Relaxed structures: Cu(111) on Mo2N(100) (anti-anatase structure)

The metal film is strained to fit the substrate, and the learned potential PET-MAD placed it. DFT then relaxed the substrate's upper half and the film's two nearest planes, with the rest of the film rigid.

The substrate's slab alone (16 Mo and 8 N atoms), relaxed in r2SCAN+rVV10:
24
Lattice="4.2477 0 0 0 7.9034 0 0 0 26.021" pbc="T T F"
N 2.123 2.104 5.5
N 0.001 7.781 5.5
Mo 2.125 0.014 5.732
Mo 0 1.969 5.732
Mo 2.125 4.14 5.71
Mo 0.001 5.746 5.711
Mo 0 0.11 7.729
Mo 2.124 1.865 7.729
Mo 0 3.841 7.729
N 2.124 3.952 7.729
N 0 5.928 7.729
Mo 2.124 6.038 7.729
N 4.229 0.021 9.888
N 2.143 1.949 9.884
Mo 0.01 2.172 9.855
Mo 2.122 4.042 9.921
Mo 0.003 5.833 9.92
Mo 2.114 7.702 9.852
Mo 0.002 0.206 11.889
Mo 2.122 1.788 11.883
Mo 0.004 3.964 11.903
Mo 2.121 5.924 11.903
N 2.128 3.826 12.132
N 4.244 6.066 12.127

The strained film alone (24 Cu atoms), relaxed in r2SCAN+rVV10:
24
Lattice="4.2477 0 0 0 7.9034 0 0 0 26.021" pbc="T T F"
Cu 3.326 1.166 14.281
Cu 1.202 2.483 14.281
Cu 3.326 3.8 14.281
Cu 1.202 5.117 14.281
Cu 3.326 6.435 14.281
Cu 1.202 7.752 14.281
Cu 0.593 1.165 16.306
Cu 2.717 2.482 16.306
Cu 0.593 3.799 16.306
Cu 2.717 5.116 16.306
Cu 0.593 6.434 16.306
Cu 2.717 7.751 16.306
Cu 2.112 1.166 18.342
Cu 4.236 2.483 18.342
Cu 2.112 3.8 18.342
Cu 4.236 5.117 18.342
Cu 2.112 6.435 18.342
Cu 4.236 7.752 18.342
Cu 3.528 1.166 20.398
Cu 1.404 2.483 20.398
Cu 3.528 3.8 20.398
Cu 1.404 5.117 20.398
Cu 3.528 6.435 20.398
Cu 1.404 7.752 20.398
